Relaxed structures from a DFT study of these cases:
- (tert-butyl)phosphine adsorbed on amorphous Si2N2O with 1.7 NH2, 3.4 OH and 3.4 NH per nm²
- the reaction PH2(tBu) → C4H10P* + H* (by P-H scission, with the H going to the surface's N or O, opening one of the surface's Si-N bonds; PH2(tBu) = (tert-butyl)phosphine) on amorphous Si2N2O with 1.7 NH2, 3.4 OH and 3.4 NH per nm²
- the reaction N-H* + PH2(tBu) → N-PH(tBu)* + H2 (PH2(tBu) = (tert-butyl)phosphine) on amorphous Si2N2O with 1.7 NH2, 3.4 OH and 3.4 NH per nm²
- the reaction O-H* + PH2(tBu) → O-PH(tBu)* + H2 (PH2(tBu) = (tert-butyl)phosphine) on amorphous Si2N2O with 1.7 NH2, 3.4 OH and 3.4 NH per nm²
- the reaction N-H* + PH2(tBu) → N-PH2* + isobutane (PH2(tBu) = (tert-butyl)phosphine) on amorphous Si2N2O with 1.7 NH2, 3.4 OH and 3.4 NH per nm²

They can include metastable forms and reference structures, such as a clean host or a free molecule. Learned potentials proposed many of the starting structures, and made any amorphous part.

A slab (C4H35N38O18PSi35), relaxed in r2SCAN+rVV10 with the first 43 atoms held:
131
Lattice="10.922 0 0 0.0679 10.7905 0 0 0 30" pbc="T T F"
H 0.708 9.594 6
H 10.115 7.177 6.79
N 0.896 10.101 6.853
H 7.608 5.787 6.981
H 4.85 7.588 7.139
H 3.106 3.447 7.18
H 0.412 4.178 7.15
H 6.426 8.573 7.28
H 3.903 5.499 7.486
H 7.761 3.693 7.649
O 9.733 1.228 7.785
H 4.053 0.94 7.923
N 7.094 8.241 7.956
Si 10.594 10.637 7.956
N 2.712 3.195 8.079
Si 4.576 6.609 8.206
Si 7.427 6.565 8.23
Si 10.137 7.73 8.165
N 9.49 9.339 8.226
N 7.232 0.273 8.261
Si 1.631 9.395 8.302
H 3.095 9.39 8.338
N 7.762 3.068 8.436
Si 1.142 3.917 8.402
H 6.286 0.528 8.525
Si 8.35 1.5 8.583
N 0.922 7.84 8.628
Si 3.59 1.934 8.909
Si 7.85 9.495 8.861
N 6.018 6.035 9.082
N 8.939 6.819 9.06
N 0.775 10.541 9.269
N 3.588 7.161 9.469
O 0.424 2.97 9.571
N 1.164 5.246 9.554
Si 1.85 6.815 9.665
O 4.874 2.335 9.835
O 2.588 1.441 10.069
Si 8.107 3.356 10.133
N 8.503 1.684 10.304
N 9.365 4.446 10.44
Si 9.002 6.091 10.548
Si 0.161 4.258 10.594
Si 1.458 0.438 10.604
N 7.662 9.649 10.608
Si 6.179 5.484 10.736
N 6.69 3.843 10.939
Si 7.773 0.531 11.245
Si 3.829 7.183 11.19
Si 5.576 2.591 11.268
O 10.316 6.601 11.327
N 2.099 7.24 11.348
O 2.429 10.012 11.255
N 7.546 6.275 11.441
O 4.808 5.908 11.507
N 0.436 1.038 11.879
N 6.278 1.143 11.916
Si 1.767 8.763 12.05
N 0.094 9.089 12.029
O 4.372 8.374 12.154
O 4.614 3.385 12.287
N 0.401 4.02 12.327
Si 7.947 9.208 12.328
N 8.802 10.726 12.53
Si 10.371 7.649 12.578
Si 10.466 10.601 12.659
Si 0.831 2.415 12.865
N 8.774 7.894 13.045
Si 7.95 6.366 13.142
N 2.452 2.279 13.294
N 6.587 9.449 13.341
Si 5.898 0.265 13.383
Si 3.678 3.416 13.573
Si 3.943 9.058 13.629
N 4.283 10.762 13.649
Si 10.776 5.093 13.715
N 0.35 6.771 13.717
N 2.275 8.711 13.702
N 8.988 5.14 13.882
O 3.235 4.885 14.075
H 5.786 6.149 14.063
N 6.641 6.682 14.162
O 0.04 2.06 14.272
O 10.755 10.394 14.271
Si 3.249 1.176 14.369
O 6.569 1.087 14.631
Si 6.401 8.334 14.671
Si 1.369 7.702 14.783
N 4.33 2.474 14.872
O 6.675 3.818 14.859
N 4.731 8.418 14.991
N 0.707 4.547 15.091
Si 0.39 0.759 15.208
H 9.44 2.532 15.229
Si 8.161 4.44 15.286
Si 5.975 2.414 15.355
Si 2.305 5.049 15.444
N 2.075 0.633 15.483
H 4.244 7.659 15.462
H 0.261 3.853 15.675
H 10.69 8.988 15.675
N 2.386 6.719 15.766
N 9.12 3.187 15.93
O 7.405 8.782 15.856
O 0.532 8.474 15.96
H 2.392 10.641 16.079
H 3.379 3.416 16.423
H 7.719 8.021 16.397
O 10.503 0.705 16.611
H 8.617 2.658 16.635
O 2.894 4.209 16.707
H 2.23 6.939 16.744
N 6.265 2.196 17.02
P 7.876 5.936 16.979
H 10.873 1.196 17.347
H 6.551 5.555 17.322
H 6.272 1.254 17.38
H 5.928 2.853 17.705
H 10.583 4.678 17.656
H 10.576 6.441 17.815
C 10.281 5.505 18.298
H 8.619 3.289 18.537
C 8.776 5.467 18.569
C 8.373 4.13 19.183
H 10.824 5.423 19.245
H 8.723 7.566 19.173
H 7.303 4.098 19.397
C 8.411 6.591 19.551
H 7.336 6.626 19.74
H 8.904 3.989 20.131
H 8.916 6.415 20.506

A slab (C4H33N38O18PSi35), relaxed in r2SCAN+rVV10 with the first 43 atoms held:
129
Lattice="10.922 0 0 0.0679 10.7905 0 0 0 30" pbc="T T F"
H 0.708 9.594 6
H 10.115 7.177 6.79
N 0.896 10.101 6.853
H 7.608 5.787 6.981
H 4.85 7.588 7.139
H 3.106 3.447 7.18
H 0.412 4.178 7.15
H 6.426 8.573 7.28
H 3.903 5.499 7.486
H 7.761 3.693 7.649
O 9.733 1.228 7.785
H 4.053 0.94 7.923
N 7.094 8.241 7.956
Si 10.594 10.637 7.956
N 2.712 3.195 8.079
Si 4.576 6.609 8.206
Si 7.427 6.565 8.23
Si 10.137 7.73 8.165
N 9.49 9.339 8.226
N 7.232 0.273 8.261
Si 1.631 9.395 8.302
H 3.095 9.39 8.338
N 7.762 3.068 8.436
Si 1.142 3.917 8.402
H 6.286 0.528 8.525
Si 8.35 1.5 8.583
N 0.922 7.84 8.628
Si 3.59 1.934 8.909
Si 7.85 9.495 8.861
N 6.018 6.035 9.082
N 8.939 6.819 9.06
N 0.775 10.541 9.269
N 3.588 7.161 9.469
O 0.424 2.97 9.571
N 1.164 5.246 9.554
Si 1.85 6.815 9.665
O 4.874 2.335 9.835
O 2.588 1.441 10.069
Si 8.107 3.356 10.133
N 8.503 1.684 10.304
N 9.365 4.446 10.44
Si 9.002 6.091 10.548
Si 0.161 4.258 10.594
Si 1.458 0.44 10.607
N 7.655 9.654 10.61
Si 6.165 5.469 10.732
N 6.688 3.83 10.953
Si 7.768 0.533 11.25
Si 3.832 7.175 11.187
Si 5.57 2.566 11.284
O 10.337 6.604 11.291
N 2.102 7.253 11.347
O 2.451 10.034 11.267
N 7.525 6.307 11.401
O 4.797 5.892 11.5
N 0.434 1.041 11.887
N 6.264 1.103 11.95
O 4.385 8.375 12.139
Si 1.804 8.78 12.063
N 0.133 9.106 12.061
O 4.601 3.363 12.293
N 0.414 4.019 12.325
Si 7.959 9.206 12.322
N 8.798 10.727 12.533
Si 10.426 7.639 12.55
Si 10.466 10.61 12.673
Si 0.832 2.42 12.869
Si 8.007 6.416 13.048
N 8.829 7.917 12.976
N 2.454 2.237 13.329
Si 5.923 0.177 13.429
N 6.627 9.332 13.41
Si 3.684 3.38 13.595
Si 10.738 5.074 13.722
N 0.362 6.743 13.706
N 2.302 8.683 13.715
Si 3.978 8.981 13.654
N 4.312 10.689 13.744
N 8.976 5.155 13.782
O 3.193 4.828 14.102
O 10.911 2.138 14.269
N 6.89 6.485 14.325
O 10.731 10.458 14.299
Si 3.254 1.133 14.407
O 6.624 1.018 14.656
Si 6.433 8.121 14.729
Si 1.373 7.674 14.777
N 4.382 2.429 14.871
O 6.815 3.719 14.915
N 4.758 8.219 14.949
Si 7.699 5.09 15.029
N 0.625 4.563 15.146
Si 0.348 0.859 15.22
Si 6.033 2.362 15.354
H 4.231 7.476 15.402
N 2.032 0.671 15.514
H 0.346 3.683 15.549
Si 2.257 5.014 15.46
H 10.765 9.067 15.539
N 2.356 6.681 15.78
O 0.513 8.479 15.912
O 7.302 8.522 16.055
H 2.303 10.724 16.18
H 3.366 3.384 16.431
H 6.981 9.325 16.501
H 9.57 0.786 16.644
O 10.52 0.937 16.655
O 2.832 4.146 16.709
N 8.093 5.31 16.659
H 2.204 6.914 16.755
H 8.504 6.195 16.922
N 6.248 2.138 17.047
H 8.495 4.549 17.185
H 6.072 2.953 17.626
P 5.987 0.616 17.779
H 4.679 0.764 18.339
H 8.716 1.551 18.573
H 8.734 10.566 18.595
C 8.385 0.68 19.142
C 6.882 0.729 19.411
H 6.745 9.361 19.65
H 6.836 2.899 19.653
H 8.938 0.679 20.086
C 6.53 1.996 20.187
C 6.515 10.279 20.195
H 5.459 2.059 20.389
H 5.443 10.293 20.406
H 7.057 2.002 21.146
H 7.043 10.243 21.152

A slab (H24N38O18Si35), relaxed in r2SCAN+rVV10 with the first 43 atoms held:
115
Lattice="10.922 0 0 0.0679 10.7905 0 0 0 30" pbc="T T F"
H 0.708 9.594 6
H 10.115 7.177 6.79
N 0.896 10.101 6.853
H 7.608 5.787 6.981
H 4.85 7.588 7.139
H 3.106 3.447 7.18
H 0.412 4.178 7.15
H 6.426 8.573 7.28
H 3.903 5.499 7.486
H 7.761 3.693 7.649
O 9.733 1.228 7.785
H 4.053 0.94 7.923
N 7.094 8.241 7.956
Si 10.594 10.637 7.956
N 2.712 3.195 8.079
Si 4.576 6.609 8.206
Si 7.427 6.565 8.23
Si 10.137 7.73 8.165
N 9.49 9.339 8.226
N 7.232 0.273 8.261
Si 1.631 9.395 8.302
H 3.095 9.39 8.338
N 7.762 3.068 8.436
Si 1.142 3.917 8.402
H 6.286 0.528 8.525
Si 8.35 1.5 8.583
N 0.922 7.84 8.628
Si 3.59 1.934 8.909
Si 7.85 9.495 8.861
N 6.018 6.035 9.082
N 8.939 6.819 9.06
N 0.775 10.541 9.269
N 3.588 7.161 9.469
O 0.424 2.97 9.571
N 1.164 5.246 9.554
Si 1.85 6.815 9.665
O 4.874 2.335 9.835
O 2.588 1.441 10.069
Si 8.107 3.356 10.133
N 8.503 1.684 10.304
N 9.365 4.446 10.44
Si 9.002 6.091 10.548
Si 0.161 4.258 10.594
Si 1.458 0.44 10.608
N 7.653 9.658 10.61
Si 6.163 5.466 10.73
N 6.686 3.828 10.953
Si 3.832 7.171 11.187
Si 7.765 0.537 11.253
Si 5.566 2.566 11.29
O 10.336 6.606 11.292
N 2.101 7.254 11.346
O 2.45 10.034 11.268
N 7.525 6.306 11.394
O 4.794 5.885 11.496
N 0.431 1.04 11.886
N 6.266 1.108 11.965
O 4.391 8.368 12.137
Si 1.805 8.78 12.064
N 0.134 9.108 12.071
O 4.599 3.355 12.308
N 0.421 4.021 12.322
Si 7.957 9.209 12.318
N 8.795 10.728 12.535
Si 10.425 7.64 12.553
Si 10.463 10.613 12.678
Si 0.829 2.419 12.868
Si 8.006 6.415 13.038
N 8.825 7.917 12.974
N 2.448 2.228 13.328
Si 5.919 0.18 13.444
N 6.627 9.333 13.408
Si 3.679 3.367 13.61
Si 10.755 5.074 13.716
N 0.368 6.744 13.703
N 2.309 8.68 13.715
Si 3.985 8.974 13.652
N 4.306 10.681 13.743
N 8.994 5.163 13.771
O 3.195 4.816 14.118
O 10.9 2.145 14.263
N 6.869 6.447 14.293
O 10.712 10.467 14.308
Si 3.239 1.119 14.407
O 6.59 1.001 14.705
Si 6.441 8.089 14.694
O 6.792 3.702 14.816
Si 1.38 7.672 14.776
N 4.359 2.405 14.889
N 4.772 8.21 14.948
Si 7.715 5.037 14.977
N 0.627 4.568 15.147
Si 0.335 0.873 15.222
Si 6.005 2.385 15.369
H 4.24 7.465 15.394
N 2.015 0.652 15.507
Si 2.257 5.011 15.474
H 10.78 9.079 15.527
H 0.304 3.731 15.605
N 2.362 6.683 15.779
O 0.516 8.481 15.905
O 7.37 8.469 15.991
H 7.334 9.396 16.243
H 2.271 10.683 16.152
H 3.415 3.44 16.506
H 9.556 0.968 16.64
N 8.274 5.093 16.577
O 10.516 0.966 16.661
O 2.812 4.162 16.739
H 8.958 5.808 16.792
H 2.217 6.92 16.754
N 6.18 2.415 17.061
H 7.584 5.052 17.314
H 7.054 2.71 17.468
H 5.703 1.757 17.657

A slab (H25N38O18PSi35), relaxed in r2SCAN+rVV10 with the first 43 atoms held:
117
Lattice="10.922 0 0 0.0679 10.7905 0 0 0 30" pbc="T T F"
H 0.708 9.594 6
H 10.115 7.177 6.79
N 0.896 10.101 6.853
H 7.608 5.787 6.981
H 4.85 7.588 7.139
H 3.106 3.447 7.18
H 0.412 4.178 7.15
H 6.426 8.573 7.28
H 3.903 5.499 7.486
H 7.761 3.693 7.649
O 9.733 1.228 7.785
H 4.053 0.94 7.923
N 7.094 8.241 7.956
Si 10.594 10.637 7.956
N 2.712 3.195 8.079
Si 4.576 6.609 8.206
Si 7.427 6.565 8.23
Si 10.137 7.73 8.165
N 9.49 9.339 8.226
N 7.232 0.273 8.261
Si 1.631 9.395 8.302
H 3.095 9.39 8.338
N 7.762 3.068 8.436
Si 1.142 3.917 8.402
H 6.286 0.528 8.525
Si 8.35 1.5 8.583
N 0.922 7.84 8.628
Si 3.59 1.934 8.909
Si 7.85 9.495 8.861
N 6.018 6.035 9.082
N 8.939 6.819 9.06
N 0.775 10.541 9.269
N 3.588 7.161 9.469
O 0.424 2.97 9.571
N 1.164 5.246 9.554
Si 1.85 6.815 9.665
O 4.874 2.335 9.835
O 2.588 1.441 10.069
Si 8.107 3.356 10.133
N 8.503 1.684 10.304
N 9.365 4.446 10.44
Si 9.002 6.091 10.548
Si 0.161 4.258 10.594
Si 1.457 0.441 10.608
N 7.655 9.656 10.611
Si 6.163 5.467 10.731
N 6.686 3.828 10.954
Si 3.832 7.176 11.188
Si 7.767 0.535 11.253
Si 5.567 2.565 11.288
O 10.336 6.605 11.292
N 2.101 7.256 11.346
O 2.449 10.035 11.267
N 7.525 6.306 11.396
O 4.796 5.891 11.499
N 0.43 1.042 11.884
N 6.264 1.105 11.958
O 4.386 8.375 12.138
Si 1.803 8.781 12.064
N 0.132 9.108 12.066
O 4.6 3.357 12.305
N 0.422 4.019 12.322
Si 7.959 9.21 12.322
N 8.796 10.729 12.537
Si 10.426 7.64 12.551
Si 10.465 10.613 12.678
Si 0.83 2.417 12.87
Si 8.006 6.416 13.04
N 8.827 7.916 12.975
N 2.449 2.225 13.33
Si 5.917 0.181 13.439
N 6.628 9.335 13.414
Si 3.675 3.37 13.603
Si 10.757 5.073 13.714
N 0.369 6.743 13.7
N 2.303 8.685 13.716
Si 3.977 8.981 13.655
N 4.307 10.687 13.749
N 8.994 5.16 13.773
O 3.187 4.82 14.109
O 10.899 2.144 14.264
N 6.88 6.458 14.304
O 10.727 10.466 14.305
Si 3.243 1.126 14.422
O 6.599 1.023 14.68
Si 6.433 8.095 14.704
Si 1.374 7.676 14.777
N 4.363 2.421 14.886
O 6.78 3.739 14.884
N 4.764 8.207 14.941
Si 7.733 5.061 14.997
N 0.625 4.569 15.149
Si 0.337 0.873 15.228
Si 6.007 2.389 15.358
H 4.229 7.47 15.397
N 2.017 0.681 15.527
Si 2.257 5.015 15.471
H 10.768 9.076 15.531
H 0.311 3.723 15.595
N 2.359 6.686 15.779
O 0.499 8.47 15.905
O 7.334 8.465 16.024
H 2.236 0.014 16.258
H 7.153 9.334 16.395
H 3.376 3.409 16.486
H 9.546 0.924 16.633
N 8.33 5.133 16.584
O 10.505 0.959 16.66
O 2.826 4.168 16.732
H 9.097 5.776 16.738
H 2.219 6.925 16.754
N 6.202 2.284 17.06
H 7.663 5.229 17.337
H 6.951 2.805 17.496
P 5.441 1.022 17.92
H 6.555 0.337 18.494
H 5.123 1.671 19.142

A slab (H25N38O18PSi35), relaxed in r2SCAN+rVV10 with the first 43 atoms held:
117
Lattice="10.922 0 0 0.0679 10.7905 0 0 0 30" pbc="T T F"
H 0.708 9.594 6
H 10.115 7.177 6.79
N 0.896 10.101 6.853
H 7.608 5.787 6.981
H 4.85 7.588 7.139
H 3.106 3.447 7.18
H 0.412 4.178 7.15
H 6.426 8.573 7.28
H 3.903 5.499 7.486
H 7.761 3.693 7.649
O 9.733 1.228 7.785
H 4.053 0.94 7.923
N 7.094 8.241 7.956
Si 10.594 10.637 7.956
N 2.712 3.195 8.079
Si 4.576 6.609 8.206
Si 7.427 6.565 8.23
Si 10.137 7.73 8.165
N 9.49 9.339 8.226
N 7.232 0.273 8.261
Si 1.631 9.395 8.302
H 3.095 9.39 8.338
N 7.762 3.068 8.436
Si 1.142 3.917 8.402
H 6.286 0.528 8.525
Si 8.35 1.5 8.583
N 0.922 7.84 8.628
Si 3.59 1.934 8.909
Si 7.85 9.495 8.861
N 6.018 6.035 9.082
N 8.939 6.819 9.06
N 0.775 10.541 9.269
N 3.588 7.161 9.469
O 0.424 2.97 9.571
N 1.164 5.246 9.554
Si 1.85 6.815 9.665
O 4.874 2.335 9.835
O 2.588 1.441 10.069
Si 8.107 3.356 10.133
N 8.503 1.684 10.304
N 9.365 4.446 10.44
Si 9.002 6.091 10.548
Si 0.161 4.258 10.594
Si 1.457 0.44 10.61
N 7.655 9.655 10.609
Si 6.164 5.467 10.73
N 6.687 3.828 10.953
Si 3.832 7.173 11.188
Si 7.769 0.534 11.252
Si 5.569 2.565 11.286
O 10.336 6.608 11.291
N 2.102 7.255 11.347
O 2.449 10.035 11.271
N 7.524 6.307 11.395
O 4.794 5.886 11.497
N 0.428 1.038 11.888
N 6.265 1.105 11.956
O 4.391 8.368 12.141
Si 1.806 8.78 12.069
N 0.136 9.107 12.08
O 4.6 3.355 12.302
N 0.416 4.019 12.323
Si 7.961 9.206 12.315
N 8.797 10.726 12.534
Si 10.426 7.637 12.556
Si 10.464 10.612 12.688
Si 0.822 2.417 12.871
Si 8.005 6.413 13.041
N 8.826 7.914 12.975
N 2.446 2.229 13.319
Si 5.92 0.175 13.431
N 6.628 9.333 13.404
Si 3.668 3.376 13.593
Si 10.746 5.069 13.719
N 0.367 6.738 13.705
N 2.313 8.675 13.719
Si 3.988 8.974 13.658
N 4.31 10.685 13.744
N 8.985 5.157 13.771
O 3.179 4.824 14.099
O 10.896 2.144 14.265
N 6.873 6.452 14.302
O 10.709 10.468 14.318
Si 3.234 1.121 14.401
O 6.609 1.01 14.676
Si 6.452 8.1 14.701
O 6.763 3.706 14.83
Si 1.38 7.668 14.779
N 4.348 2.425 14.884
Si 7.703 5.036 14.985
N 4.781 8.217 14.954
N 0.628 4.559 15.143
Si 0.325 0.878 15.238
Si 5.993 2.364 15.339
H 4.253 7.472 15.405
N 2.015 0.664 15.504
Si 2.253 5.011 15.464
H 10.793 9.088 15.529
H 0.281 3.751 15.634
N 2.364 6.678 15.784
O 0.518 8.477 15.907
O 7.397 8.487 15.981
H 7.478 9.427 16.172
H 2.279 10.718 16.173
H 3.296 3.343 16.415
N 8.245 5.08 16.579
O 10.545 0.967 16.685
O 2.842 4.149 16.713
H 9.578 0.929 16.758
H 2.207 6.914 16.758
H 8.772 5.87 16.919
N 6.159 2.19 17.046
H 7.724 4.623 17.309
H 5.477 2.647 17.637
P 7.369 1.268 17.795
H 6.626 0.433 18.675
H 7.806 2.129 18.839

A slab (C4H33N38O18PSi35), relaxed in r2SCAN+rVV10 with the first 43 atoms held:
129
Lattice="10.922 0 0 0.0679 10.7905 0 0 0 30" pbc="T T F"
H 0.708 9.594 6
H 10.115 7.177 6.79
N 0.896 10.101 6.853
H 7.609 5.787 6.981
H 4.85 7.588 7.139
H 3.106 3.447 7.18
H 0.412 4.178 7.151
H 6.426 8.573 7.281
H 3.903 5.499 7.486
H 7.761 3.693 7.649
O 9.733 1.228 7.785
H 4.053 0.94 7.923
N 7.094 8.241 7.956
Si 10.594 10.637 7.956
N 2.712 3.195 8.079
Si 4.576 6.609 8.206
Si 7.427 6.565 8.23
Si 10.137 7.73 8.165
N 9.49 9.339 8.226
N 7.232 0.273 8.261
Si 1.631 9.395 8.302
H 3.095 9.39 8.338
N 7.762 3.069 8.437
Si 1.142 3.917 8.402
H 6.286 0.528 8.525
Si 8.35 1.501 8.583
N 0.922 7.84 8.628
Si 3.59 1.934 8.909
Si 7.85 9.495 8.861
N 6.018 6.035 9.082
N 8.939 6.819 9.06
N 0.775 10.541 9.269
N 3.588 7.161 9.469
O 0.424 2.97 9.571
N 1.164 5.246 9.554
Si 1.85 6.815 9.665
O 4.874 2.335 9.835
O 2.588 1.441 10.069
Si 8.107 3.356 10.133
N 8.503 1.684 10.305
N 9.365 4.446 10.44
Si 9.002 6.091 10.548
Si 0.161 4.258 10.594
Si 1.458 0.44 10.609
N 7.65 9.66 10.612
Si 6.164 5.467 10.729
N 6.686 3.829 10.955
Si 3.834 7.173 11.19
Si 7.764 0.54 11.256
Si 5.564 2.569 11.288
O 10.336 6.606 11.29
N 2.104 7.255 11.348
O 2.453 10.037 11.274
N 7.523 6.313 11.39
O 4.796 5.888 11.498
N 0.424 1.039 11.879
N 6.263 1.111 11.969
Si 1.808 8.78 12.068
N 0.137 9.104 12.062
O 4.392 8.36 12.158
O 4.58 3.361 12.285
N 0.412 4.015 12.323
Si 7.96 9.214 12.318
Si 10.427 7.639 12.549
N 8.797 10.73 12.535
Si 10.465 10.608 12.672
Si 0.814 2.412 12.872
Si 8.008 6.421 13.031
N 8.828 7.922 12.972
N 2.435 2.224 13.317
Si 5.911 0.187 13.449
N 6.632 9.342 13.417
Si 3.661 3.371 13.586
Si 10.739 5.07 13.711
N 0.363 6.738 13.702
N 2.31 8.672 13.723
Si 3.983 8.977 13.67
N 8.979 5.159 13.752
N 4.299 10.685 13.752
O 3.167 4.821 14.092
O 10.887 2.133 14.268
N 6.878 6.466 14.294
O 10.733 10.447 14.292
Si 3.227 1.128 14.409
O 6.579 1.013 14.706
O 6.714 3.736 14.747
Si 6.451 8.103 14.693
Si 1.374 7.664 14.778
N 4.345 2.423 14.869
Si 7.683 5.031 14.958
N 4.788 8.234 14.979
N 0.609 4.564 15.148
Si 0.308 0.858 15.235
Si 5.998 2.397 15.343
H 4.267 7.479 15.424
N 2.001 0.683 15.518
Si 2.245 5.004 15.459
H 10.798 9.096 15.508
H 0.306 3.7 15.569
N 2.354 6.672 15.782
O 0.499 8.468 15.902
O 7.41 8.461 15.977
H 2.273 10.763 16.212
H 3.334 3.362 16.426
O 10.456 0.887 16.649
N 8.129 5.058 16.585
H 9.565 0.483 16.655
O 2.828 4.141 16.706
H 2.2 6.904 16.758
H 8.9 5.632 16.889
P 7.725 9.743 16.935
N 6.313 2.38 17.023
H 8.087 4.183 17.091
H 6.392 10.216 17.163
H 6.231 1.508 17.522
H 5.938 3.135 17.581
H 9.454 7.579 17.852
H 6.9 7.073 18.118
H 10.092 9.063 18.539
C 7.914 8.935 18.594
C 9.31 8.309 18.651
C 6.839 7.883 18.847
H 5.837 8.318 18.796
H 8.448 0.096 19.381
H 9.453 7.801 19.609
C 7.814 10.078 19.608
H 6.804 10.493 19.645
H 6.97 7.45 19.844
H 8.056 9.706 20.608

A slab (C4H35N38O18PSi35), relaxed in r2SCAN+rVV10 with the first 43 atoms held:
131
Lattice="10.922 0 0 0.0679 10.7905 0 0 0 30" pbc="T T F"
H 0.708 9.594 6
H 10.115 7.177 6.79
N 0.896 10.101 6.853
H 7.608 5.787 6.981
H 4.85 7.588 7.139
H 3.106 3.447 7.18
H 0.412 4.178 7.15
H 6.426 8.573 7.28
H 3.903 5.499 7.486
H 7.761 3.693 7.649
O 9.733 1.228 7.785
H 4.053 0.94 7.923
N 7.094 8.241 7.956
Si 10.594 10.637 7.956
N 2.712 3.195 8.079
Si 4.576 6.609 8.206
Si 7.427 6.565 8.23
Si 10.137 7.73 8.165
N 9.49 9.339 8.226
N 7.232 0.273 8.261
Si 1.631 9.395 8.302
H 3.095 9.39 8.338
N 7.762 3.068 8.436
Si 1.142 3.917 8.402
H 6.286 0.528 8.525
Si 8.35 1.5 8.583
N 0.922 7.84 8.628
Si 3.59 1.934 8.909
Si 7.85 9.495 8.861
N 6.018 6.035 9.082
N 8.939 6.819 9.06
N 0.775 10.541 9.269
N 3.588 7.161 9.469
O 0.424 2.97 9.571
N 1.164 5.246 9.554
Si 1.85 6.815 9.665
O 4.874 2.335 9.835
O 2.588 1.441 10.069
Si 8.107 3.356 10.133
N 8.503 1.684 10.304
N 9.365 4.446 10.44
Si 9.002 6.091 10.548
Si 0.161 4.258 10.594
Si 1.458 0.44 10.608
N 7.651 9.658 10.61
Si 6.164 5.467 10.731
N 6.687 3.829 10.953
Si 3.832 7.172 11.186
Si 7.764 0.537 11.254
Si 5.567 2.567 11.289
O 10.336 6.607 11.292
N 2.101 7.254 11.347
O 2.45 10.034 11.267
N 7.525 6.309 11.393
O 4.796 5.889 11.498
N 0.434 1.041 11.888
N 6.265 1.109 11.969
O 4.387 8.374 12.131
Si 1.804 8.78 12.063
N 0.134 9.109 12.069
O 4.594 3.361 12.296
N 0.42 4.023 12.322
Si 7.957 9.208 12.319
N 8.795 10.728 12.534
Si 10.425 7.641 12.553
Si 10.463 10.613 12.677
Si 0.832 2.423 12.867
Si 8.013 6.414 13.036
N 8.828 7.919 12.973
N 2.45 2.239 13.334
Si 5.917 0.173 13.446
N 6.625 9.328 13.409
Si 3.688 3.374 13.606
Si 3.981 8.974 13.646
Si 10.742 5.074 13.719
N 0.362 6.745 13.71
N 2.307 8.677 13.715
N 4.303 10.68 13.746
N 8.983 5.155 13.764
O 3.201 4.824 14.115
O 10.895 2.149 14.259
N 6.883 6.464 14.298
O 10.711 10.465 14.307
Si 3.245 1.127 14.408
O 6.592 0.976 14.712
Si 6.437 8.096 14.704
O 6.786 3.701 14.781
Si 1.378 7.672 14.779
N 4.377 2.413 14.881
N 4.765 8.198 14.934
Si 7.682 5.05 14.981
N 0.627 4.564 15.145
Si 0.323 0.876 15.218
Si 6.038 2.37 15.359
H 4.234 7.455 15.385
N 2.007 0.657 15.495
Si 2.258 5.01 15.468
H 10.779 9.078 15.542
H 0.336 3.696 15.563
N 2.358 6.68 15.785
O 0.53 8.493 15.913
O 7.334 8.459 16.026
H 2.252 10.656 16.105
H 7.131 9.302 16.447
H 3.385 3.397 16.452
N 8.05 5.198 16.622
H 9.551 0.983 16.661
O 10.513 0.979 16.66
O 2.823 4.142 16.72
H 2.205 6.917 16.759
H 8.527 6.031 16.937
H 3.891 9.819 16.887
N 6.399 2.3 17.023
H 8.325 4.384 17.149
H 6.128 1.467 17.532
H 6.24 3.128 17.581
H 2.635 1.357 17.997
P 4.751 9.986 17.999
H 1.72 9.77 18.238
H 4.764 8.598 18.302
C 3.091 1.223 18.98
H 3.982 1.854 19.034
C 2.215 9.701 19.209
C 3.488 10.545 19.267
H 2.428 8.648 19.406
H 2.377 1.589 19.724
H 1.504 10.049 19.965
C 4.14 10.418 20.646
H 4.986 0.222 20.715
H 4.39 9.38 20.877
H 3.448 10.775 21.413
